Cubic CaRhAs from first principles

CaRhAs was derived from SrRhAs (P213; itself a constructed crystal) by replacing Sr by Ca.

VASP relaxed the cell in r2SCAN, with PBE PAW potentials (Ca_sv, As, Rh_pv), a 450 eV cutoff, Gaussian smearing of 0.1 eV. That geometry also served for the hybrid HSE06 (VASP). A copy was also relaxed with PBEsol (Quantum ESPRESSO) and the machine-learned potential SevenNet-0.

Computing times, on virtual CPUs of a shared Intel Xeon server
Method | k-points | One run
r2SCAN (VASP) | 5×5×5 | not given
r2SCAN (GPAW) | 5×5×5 | 8.3 min on 8 CPUs
PBEsol (Quantum ESPRESSO) | 5×5×5 | not given
rMS-RPBEl (VASP) | 5×5×5 | not given
HSE06 (VASP) | 6×6×6 | not given
SevenNet-0 | n/a | under 1 s on 1 CPU
One run is the wall time to compute the 12-atom cell from scratch, at fixed geometry with those k-points, plus any analysis of its bands, orbitals and charges, which differs between methods. HSE06 (VASP) takes its exact exchange from every second k-point along each axis.

HSE06 tends to make a metal's bands too wide and its moments too large, so a GGA is often nearer to measurement. The density of states is a broadened average over interpolated bands, and can be 20% or more from the value at the Fermi level itself.

Method | Formation energy (eV/atom) | Volume per atom (Å³) | Density of states within 0.4 eV of E_F (states/eV per atom)
r2SCAN | −0.963 | 21.51 | 0.32
HSE06 | n/a | n/a | 0.23
PBEsol | −0.818 | 21.17 | 0.35
SevenNet-0 | −0.846 | 21.92 | n/a

It has no band gap in r2SCAN. It has none in HSE06 either.

At 0 K, SevenNet-0 finds a vibration that is very soft or unstable.

The crystal is cubic (P213). Its primitive cell in extended XYZ format, in Å:
12
Lattice="6.3668 0 0 0 6.3668 0 0 0 6.3668" pbc="T T T"
As 2.726 2.726 2.726
As 0.458 3.641 5.909
As 5.909 0.458 3.641
As 3.641 5.909 0.458
Ca 0.874 0.874 0.874
Ca 2.309 5.492 4.058
Ca 4.058 2.309 5.492
Ca 5.492 4.058 2.309
Rh 5.281 5.281 5.281
Rh 4.269 1.085 2.098
Rh 2.098 4.269 1.085
Rh 1.085 2.098 4.269